Relaxed surfaces of AgBeMgAlTe4 (I-4)

Miller indices refer to the conventional cell with roughly a = 6.2 Å, c = 12.0 Å. A slab's termination, or an adsorbate's site, needn't be the most stable one. Unless it was free, the lattice is the bulk crystal's, which may come from another functional.

A (102) slab (5 Ag, 5 Al, 5 Be, 5 Mg and 20 Te atoms), relaxed in r2SCAN with the first 8 atoms held:
40
Lattice="6.2559 0 0 0 17.2718 0 0 0 23.3225" pbc="T T F"
Te 4.622 15.003 11.513
Te 4.903 2.045 11.713
Be 0 4.104 11.71
Mg 0 8.422 11.71
Ag 0 12.74 11.71
Al 0 17.058 11.71
Te 4.762 6.061 11.804
Te 4.481 10.579 11.81
Te 4.922 6.651 7.005
Te 4.498 2.397 7.079
Te 4.248 15.099 7.304
Te 4.65 10.53 7.457
Ag 5.693 0.067 7.948
Al 5.69 4.428 8.01
Be 5.907 8.573 7.993
Mg 5.758 13.016 8.055
Ag 3.425 6.257 9.325
Te 1.563 8.491 9.393
Be 3.186 15.034 9.437
Mg 3.143 2.009 9.474
Al 3.083 10.646 9.558
Te 1.795 12.925 9.568
Te 1.611 16.958 9.623
Te 1.397 4.266 9.682
Te 1.533 4.055 13.668
Al 3.129 6.151 13.933
Te 1.767 8.416 13.872
Be 3.15 10.426 13.904
Te 1.716 12.482 13.903
Mg 3.113 14.911 13.875
Te 1.376 17.066 13.946
Ag 3.385 1.916 14.11
Al 5.814 12.608 15.248
Ag 5.789 8.169 15.432
Mg 5.679 3.754 15.46
Be 5.823 16.922 15.491
Te 4.478 10.564 15.939
Te 4.815 14.818 16.118
Te 4.312 6.012 16.214
Te 4.72 1.431 16.489

A (110) slab (6 Ag, 6 Al, 6 Be, 6 Mg and 24 Te atoms), relaxed in r2SCAN:
48
Lattice="8.8471 0 0 0 11.9067 0 0 0 27.6707" pbc="T T F"
Te 3.783 10.775 6.947
Te 0.016 4.677 7.133
Mg 4.308 8.607 8.302
Al 8.812 2.965 8.936
Be 3.427 11.513 9.047
Be 8.687 5.934 9.112
Te 6.791 7.528 9.106
Te 2.474 1.843 9.175
Te 6.622 1.546 9.399
Te 1.965 7.316 9.437
Ag 4.504 6.252 9.918
Ag 0.256 0.413 9.971
Te 4.173 10.46 11.216
Te 8.759 4.54 11.365
Mg 6.526 8.85 11.481
Al 6.716 2.865 11.631
Al 2.172 8.77 11.58
Mg 2.225 2.898 11.698
Te 0.049 10.34 11.819
Te 4.569 4.375 11.897
Ag 4.42 0.036 13.634
Te 2.454 7.25 13.722
Te 6.853 1.356 13.798
Be 8.802 11.765 13.814
Te 1.97 1.296 13.948
Be 4.469 5.811 13.856
Te 6.418 7.31 13.873
Ag 0.004 5.99 14.037
Te 8.702 10.328 15.773
Te 4.375 4.387 15.852
Al 6.554 8.819 16.04
Mg 2.199 8.851 15.973
Al 2.252 2.817 16.091
Mg 6.745 2.896 16.19
Te 4.512 10.493 16.306
Te 0.251 4.507 16.455
Ag 4.168 6.366 17.699
Ag 8.767 0.299 17.752
Te 2.458 1.363 18.233
Te 6.649 7.5 18.272
Te 1.949 7.797 18.495
Te 6.48 1.574 18.564
Be 0.997 5.56 18.623
Be 4.584 11.887 18.559
Al 4.459 8.919 18.735
Mg 0.115 2.654 19.369
Te 4.407 10.631 20.538
Te 0.641 4.821 20.723

A (103) slab (4 Ag, 4 Al, 4 Be, 4 Mg and 16 Te atoms), relaxed in r2SCAN with the first 12 atoms held:
32
Lattice="6.2559 0 0 -3.1279 11.113 0 0 0 27.5598" pbc="T T F"
Te 4.903 1.169 11.585
Be 0 3.189 11.981
Te 4.762 5.091 12.453
Mg 0 7.425 12.819
Te -1.775 9.522 13.336
Ag 3.128 0.548 13.657
Te 1.494 2.806 13.903
Al 3.128 4.784 14.495
Te 1.775 6.999 14.936
Be 3.128 9.02 15.333
Te 1.634 10.921 15.805
Mg 0 2.143 16.171
Te 4.556 2.314 7.122
Te -1.34 6.559 7.946
Al -0.586 4.143 8.372
Te -1.571 10.327 9.002
Be -0.338 8.295 9.204
Mg 3.156 1.529 9.32
Te 1.39 3.703 10.035
Ag 3.304 5.794 10.081
Te 1.577 8.017 10.598
Al 3.153 10.106 11.1
Te 4.534 4.322 16.701
Ag 0.251 6.395 17.234
Te -1.602 8.608 17.261
Al 0.034 10.606 17.875
Be 2.745 4.043 18.245
Te 1.841 1.779 18.282
Mg 2.505 7.978 18.927
Ag -0.141 0.543 19.526
Te 1.557 5.523 19.548
Te 1.065 9.986 20.19

A (121) slab (4 Ag, 4 Al, 4 Be, 4 Mg and 16 Te atoms), relaxed in r2SCAN with the first 13 atoms held:
32
Lattice="7.4169 0 0 0.498 11.5341 0 0 0 25.975" pbc="T T F"
Te 2.338 2.446 11.082
Be 7.417 1.697 11.285
Te 1.56 6.755 11.795
Mg 6.347 5.824 11.966
Te 7.852 10.92 12.137
Ag 5.277 9.951 12.647
Te 6.22 3.175 12.851
Al 3.708 2.545 13.328
Te 4.976 7.422 13.805
Be 2.638 6.672 14.009
Te 3.701 0.196 14.519
Mg 1.568 10.8 14.69
Te 2.575 4.361 14.861
Te 7.774 8.627 8.291
Ag 7.499 11.221 8.395
Te 6.491 2.146 9.062
Te 5.448 5.788 9.344
Be 5.653 8.074 9.277
Mg 4.274 0.862 9.871
Te 4.082 9.738 10.051
Ag 3.146 5.011 10.422
Al 1.55 9.074 10.562
Ag 7.232 3.788 15.375
Te 1.544 8.18 15.672
Al 6.421 7.582 16.011
Mg 4.516 3.844 16.77
Te 0.662 0.828 16.989
Al 3.711 11.52 17.116
Te 6.554 5.431 17.494
Te 5.324 9.463 17.76
Be 6.537 11.515 17.815
Te 4.51 1.681 18.573
